Relaxed surfaces of La4SeS2 (R-3m)

Miller indices refer to the conventional cell with roughly a = 4.1 Å, c = 40.5 Å. A slab's termination, or an adsorbate's site, needn't be the most stable one. Unless it was free, the lattice is the bulk crystal's, which may come from another functional.

A (0001) slab (8 La, 4 S and 2 Se atoms), relaxed in r2SCAN:
14
Lattice="4.1813 0 0 0 7.2303 0 0 0 25.9927" pbc="T T F"
La 0 0.493 7.88
La 2.091 4.108 7.88
S 0 2.91 9.463
S 2.091 6.526 9.463
La 2.091 1.707 11.084
La 0 5.322 11.084
Se 0 0.502 12.996
Se 2.091 4.117 12.996
La 0 2.911 14.909
La 2.091 6.526 14.909
S 2.091 1.708 16.53
S 0 5.323 16.53
La 0 0.51 18.112
La 2.091 4.125 18.112

A (0001) slab with La8S4 beyond the crystal's formula (16 La, 8 S and 2 Se atoms), relaxed in r2SCAN:
26
Lattice="4.1813 0 0 0 7.2303 0 0 0 39.1213" pbc="T T F"
La 0 0.304 7.866
La 2.091 3.919 7.866
S 0 2.723 9.462
S 2.091 6.338 9.462
La 2.091 1.526 11.092
La 0 5.141 11.092
La 0 0.491 14.384
La 2.091 4.106 14.384
S 0 2.91 16.026
S 2.091 6.525 16.026
La 2.091 1.706 17.671
La 0 5.321 17.671
Se 0 0.502 19.561
Se 2.091 4.117 19.561
La 0 2.912 21.45
La 2.091 6.527 21.45
S 2.091 1.708 23.095
S 0 5.324 23.095
La 0 0.512 24.737
La 2.091 4.127 24.737
La 0 3.092 28.03
La 2.091 6.707 28.03
S 2.091 1.896 29.659
S 0 5.511 29.659
La 0 0.699 31.255
La 2.091 4.314 31.255
